Relaxed surfaces of InGa3N4 (P-43m)

Miller indices refer to the conventional cell with roughly a = 4.7 Å. A slab's termination, or an adsorbate's site, needn't be the most stable one. Unless it was free, the lattice is the bulk crystal's, which may come from another functional.

A (110) slab (12 Ga, 4 In and 16 N atoms), relaxed in r2SCAN+rVV10 with the first 16 atoms held:
32
Lattice="4.6122 0 0 0 6.5226 0 0 0 25.8497" pbc="T T F"
N 1.22 3.261 10.431
Ga 2.306 1.631 10.526
Ga 2.306 4.892 10.526
N 1.22 0 10.622
Ga 0 0 12.157
N 3.392 1.536 12.157
In 0 3.261 12.157
N 3.392 4.987 12.157
N 1.22 0 13.693
Ga 2.306 1.631 13.788
Ga 2.306 4.892 13.788
N 1.22 3.261 13.883
In 0 0 15.418
N 3.392 1.726 15.418
Ga 0 3.261 15.418
N 3.392 4.797 15.418
N 1.401 0 7.155
N 1.149 3.261 7.286
Ga 2.108 1.679 7.492
Ga 2.108 4.843 7.492
In 0.014 0 8.805
N 3.427 1.732 8.903
Ga 0 3.261 8.861
N 3.427 4.791 8.903
N 1.22 3.261 16.992
Ga 2.304 1.648 17.082
Ga 2.304 4.875 17.082
N 1.241 0 17.175
Ga 4.378 0 18.433
In 4.473 3.261 18.633
N 3.395 1.535 18.678
N 3.395 4.988 18.678

A (110) slab (24 Ga, 8 In and 32 N atoms), relaxed in r2SCAN+rVV10:
64
Lattice="6.5226 0 0 0 9.2244 0 0 0 27.3852" pbc="T T F"
N 0.981 3.797 7.405
N 0.981 8.409 7.405
Ga 0.385 2.103 7.773
Ga 0.385 6.715 7.773
In 3.107 4.604 8.506
In 3.107 9.216 8.506
N 5.134 1.156 8.668
N 5.134 5.768 8.668
Ga 0.087 4.496 8.982
Ga 0.087 9.108 8.982
N 1.501 1.229 9.059
N 1.501 5.841 9.059
Ga 4.88 2.252 10.348
Ga 4.88 6.864 10.348
N 3.308 3.447 10.383
N 3.308 8.06 10.383
N 6.515 3.305 10.474
N 6.515 7.917 10.474
Ga 1.701 2.344 10.559
Ga 1.701 6.956 10.559
N 4.803 1.222 12.015
Ga 3.297 4.607 11.997
N 4.803 5.834 12.015
Ga 3.297 9.22 11.997
In 0.012 0.022 12.12
N 1.766 1.209 12.138
In 0.012 4.635 12.12
N 1.766 5.821 12.138
N 3.285 3.393 13.547
N 3.285 8.005 13.547
Ga 4.915 2.31 13.641
Ga 4.915 6.922 13.641
Ga 1.653 2.31 13.744
Ga 1.653 6.922 13.744
N 0.024 3.393 13.838
N 0.024 8.005 13.838
N 5.027 1.209 15.248
N 5.027 5.821 15.248
In 3.274 0.022 15.265
In 3.274 4.635 15.265
N 1.542 1.222 15.37
Ga 0.036 4.607 15.388
N 1.542 5.834 15.37
Ga 0.036 9.22 15.388
Ga 4.962 2.344 16.826
Ga 4.962 6.956 16.826
N 3.254 3.305 16.911
N 3.254 7.917 16.911
Ga 1.619 2.252 17.037
N 0.047 3.447 17.002
Ga 1.619 6.864 17.037
N 0.047 8.06 17.002
N 4.763 1.229 18.326
N 4.763 5.841 18.326
Ga 3.349 4.496 18.403
Ga 3.349 9.108 18.403
N 1.872 1.156 18.717
N 1.872 5.768 18.717
In 6.368 4.604 18.879
In 6.368 9.216 18.879
Ga 3.647 2.103 19.612
Ga 3.647 6.715 19.612
N 4.243 3.797 19.98
N 4.243 8.409 19.98

A (331) slab (30 Ga, 10 In and 40 N atoms), relaxed in r2SCAN+rVV10 with the first 31 atoms held:
80
Lattice="6.5226 0 0 3.2613 14.2157 0 0 0 25.201" pbc="T T F"
Ga 3.261 2.993 10.624
In 6.523 2.993 10.624
Ga 4.892 10.101 10.624
Ga 8.153 10.101 10.624
N 6.523 13.555 11.341
N 1.726 6.294 11.402
N 4.797 6.294 11.402
N 3.261 13.511 11.526
Ga 1.631 0.374 11.682
Ga 4.892 0.374 11.682
Ga 3.261 7.482 11.682
In 6.523 7.482 11.682
N 3.261 3.828 12.399
N 4.797 10.783 12.461
N 8.248 10.783 12.461
N 6.523 3.785 12.584
Ga 1.631 4.863 12.74
Ga 4.892 4.863 12.74
Ga 3.261 11.971 12.74
In 6.523 11.971 12.74
N 1.536 1.057 13.519
N 4.987 1.057 13.519
N 3.261 8.317 13.457
N 6.523 8.274 13.642
In 3.261 2.245 13.799
Ga 6.523 2.245 13.799
Ga 4.892 9.352 13.799
Ga 8.153 9.352 13.799
N 3.261 12.807 14.515
N 1.536 5.546 14.577
N 4.987 5.546 14.577
N 1.535 2.604 7.232
N 4.988 2.604 7.232
In 3.261 3.613 7.445
Ga 6.523 3.472 7.669
N 4.98 7.063 8.241
N 8.066 7.063 8.241
N 3.261 0.068 8.439
N 6.523 0.254 8.43
Ga 1.67 1.105 8.454
Ga 4.853 1.105 8.454
In 3.261 8.119 8.54
Ga 6.523 7.949 8.705
N 6.523 4.629 9.235
N 3.261 4.551 9.392
N 5.001 11.541 9.438
N 8.044 11.541 9.438
In 3.261 12.654 9.4
Ga 1.652 5.621 9.517
Ga 4.87 5.621 9.517
Ga 6.523 12.669 9.486
N 6.523 9.061 10.287
N 1.739 1.841 10.414
N 4.783 1.841 10.414
N 3.261 9.019 10.473
N 6.523 12.796 14.738
Ga 4.857 13.85 14.835
Ga 8.189 13.85 14.835
Ga 6.523 6.741 14.88
In 3.261 6.757 14.917
N 6.523 3.01 15.676
Ga 1.572 4.031 15.678
Ga 4.95 4.031 15.678
N 4.999 10.06 15.662
N 8.047 10.06 15.662
N 3.261 3.139 15.944
In 3.261 11.209 16
Ga 6.523 11.228 15.959
N 1.651 0.422 16.711
N 4.872 0.422 16.711
Ga 3.261 1.346 16.715
N 6.523 7.452 16.687
Ga 4.94 8.453 16.713
Ga 8.105 8.453 16.713
N 3.261 7.661 16.869
In 6.523 1.705 17.598
N 6.523 12.026 17.748
Ga 4.927 12.989 17.735
Ga 8.118 12.989 17.735
N 3.261 12.203 17.913

A (210) slab (15 Ga, 5 In and 20 N atoms), relaxed in r2SCAN+rVV10 with the first 16 atoms held:
40
Lattice="4.6122 0 0 0 10.3132 0 0 0 25.1387" pbc="T T F"
N 1.22 8.796 10.689
N 3.392 3.7 10.81
Ga 2.306 0 11.295
Ga 0 5.157 11.295
N 3.392 6.613 11.781
N 1.22 1.517 11.901
Ga 2.306 3.094 12.327
In 0 8.251 12.327
N 1.22 4.671 12.752
N 3.392 9.888 12.872
Ga 0 1.031 13.358
Ga 2.306 6.188 13.358
N 3.392 2.488 13.843
N 1.22 7.705 13.964
In 0 4.125 14.389
Ga 2.306 9.282 14.389
Ga 1.947 8.14 7.533
N 1.106 9.798 7.729
In 0.068 6.135 7.904
Ga 2.089 0.907 8.402
N 1.396 2.622 8.593
N 3.399 7.751 8.752
Ga 4.559 9.255 9.197
Ga 2.212 4.112 9.354
N 3.414 0.419 9.723
N 1.163 5.649 9.797
In 0.018 2.101 10.165
Ga 2.298 7.186 10.276
N 1.234 0.544 14.888
N 3.344 5.785 14.861
Ga 2.376 2.021 15.447
Ga 4.512 7.256 15.419
N 3.389 8.69 15.89
N 1.432 3.579 16.006
In 4.458 0.031 16.446
Ga 2.334 5.265 16.422
N 0.527 6.018 16.922
N 3.517 1.789 17.048
Ga 4.595 3.275 17.18
N 4.195 5.193 17.374

A (221) slab (21 Ga, 7 In and 28 N atoms), relaxed in r2SCAN+rVV10 with the first 20 atoms held:
56
Lattice="6.5226 0 0 3.2613 9.7839 0 0 0 24.7398" pbc="T T F"
Ga 3.261 2.174 10.652
In 6.523 2.174 10.652
N 6.523 8.248 10.969
N 3.261 8.185 11.148
Ga 4.892 9.24 11.42
Ga 8.153 9.24 11.42
N 4.797 5.372 11.782
N 8.248 5.372 11.782
Ga 3.261 6.523 12.189
In 6.523 6.523 12.189
N 3.261 2.813 12.506
N 6.523 2.749 12.685
Ga 1.631 3.805 12.958
Ga 4.892 3.805 12.958
N 4.797 9.721 13.32
N 8.248 9.721 13.32
In 3.261 1.087 13.726
Ga 6.523 1.087 13.726
N 3.261 7.161 14.043
N 6.523 7.098 14.223
N 1.543 2.185 7.246
N 4.98 2.185 7.246
In 3.261 3.18 7.579
Ga 6.523 2.988 7.774
N 6.523 9.314 8.16
N 3.261 9.509 8.168
Ga 1.673 0.557 8.287
Ga 4.85 0.557 8.287
N 5 6.49 8.839
N 8.046 6.49 8.839
In 3.261 7.597 8.929
Ga 6.523 7.597 9.021
N 6.523 3.93 9.461
N 3.261 3.86 9.62
Ga 4.887 4.927 9.84
Ga 8.158 4.927 9.84
N 1.74 1.05 10.326
N 4.783 1.05 10.326
Ga 4.862 8.167 14.467
Ga 8.184 8.167 14.467
N 1.545 4.301 14.914
N 4.977 4.301 14.914
Ga 6.523 5.452 15.314
In 3.261 5.463 15.351
N 6.523 1.641 15.678
Ga 1.572 2.657 15.801
Ga 4.951 2.657 15.801
N 3.261 1.737 15.963
N 4.916 8.733 16.417
N 8.129 8.733 16.417
Ga 6.523 9.661 16.525
N 6.523 6.032 17.175
Ga 4.926 7.003 17.275
Ga 8.119 7.003 17.275
N 3.261 6.186 17.378
In 6.523 0.142 17.463

A (111) slab (36 Ga, 12 In and 48 N atoms), relaxed in r2SCAN+rVV10 with the first 33 atoms held:
96
Lattice="11.2975 0 0 5.6487 9.7839 0 0 0 24.9914" pbc="T T F"
N 1.773 0 11.791
N 10.411 1.536 11.791
N 4.762 1.726 11.791
N 7.422 3.261 11.791
N 4.762 4.797 11.791
N 10.411 4.987 11.791
N 13.071 6.523 11.791
N 10.411 8.058 11.791
N 4.762 8.248 11.791
N 7.532 0 11.946
N 1.883 3.261 11.946
N 7.532 6.523 11.946
In 3.766 0 12.496
Ga 9.415 0 12.496
Ga 0.941 1.631 12.496
Ga 6.59 1.631 12.496
Ga 3.766 3.261 12.496
In 9.415 3.261 12.496
Ga 6.59 4.892 12.496
Ga 12.239 4.892 12.496
In 3.766 6.523 12.496
Ga 9.415 6.523 12.496
Ga 6.59 8.153 12.496
Ga 12.239 8.153 12.496
N 9.305 0 14.454
N 6.645 1.536 14.454
N 0.996 1.726 14.454
N 3.656 3.261 14.454
N 12.294 4.797 14.454
N 6.645 4.987 14.454
N 9.305 6.523 14.454
N 6.645 8.058 14.454
N 12.294 8.248 14.454
In 10.368 0 7.091
Ga 9.445 3.213 7.987
Ga 3.796 6.571 7.987
Ga 3.782 0 8.191
N 2.914 1.45 9.146
N 8.605 4.67 9.116
N 2.956 5.114 9.116
N 8.563 8.334 9.146
N 5.432 0 9.175
N 11.25 0 9.189
N 8.59 1.792 9.164
N 11.1 3.249 9.158
N 5.657 3.274 9.206
N 5.451 6.535 9.158
N 11.305 6.51 9.206
N 14.238 7.992 9.164
In 13.193 3.309 9.505
In 7.544 6.475 9.505
In 7.525 0 9.589
Ga 7.43 3.257 9.835
Ga 4.769 4.809 9.839
Ga 10.418 4.974 9.839
Ga 13.078 6.527 9.835
Ga 1.756 0 9.858
Ga 10.394 1.59 9.9
Ga 4.777 1.768 9.856
Ga 10.425 8.016 9.856
Ga 4.745 8.194 9.9
N 9.42 3.267 14.634
N 3.771 6.517 14.634
N 3.789 0 14.667
Ga 5.689 0 14.877
Ga 2.808 1.67 15.03
Ga 8.457 8.114 15.03
In 0.014 0 15.242
Ga 8.466 1.599 15.197
In 5.633 3.245 15.238
Ga 11.325 3.266 15.174
Ga 8.45 4.912 15.166
Ga 14.099 4.872 15.166
Ga 5.676 6.518 15.174
In 11.282 6.539 15.238
Ga 14.114 8.185 15.197
N 2.767 1.175 17.092
N 8.381 1.729 17.126
N 14.03 8.055 17.126
N 8.415 8.609 17.092
N 2.755 0 17.174
N 11.273 3.156 17.173
N 2.88 4.824 17.165
N 8.528 4.96 17.165
N 5.624 6.628 17.173
N 11.112 0 17.387
N 5.702 3.412 17.381
N 11.351 6.372 17.381
Ga 10.193 1.602 17.502
Ga 7.548 3.336 17.494
Ga 10.386 4.806 17.495
Ga 4.737 4.978 17.495
Ga 13.196 6.448 17.494
Ga 15.842 8.182 17.502
In 1.89 3.173 18.538
In 7.538 6.611 18.538
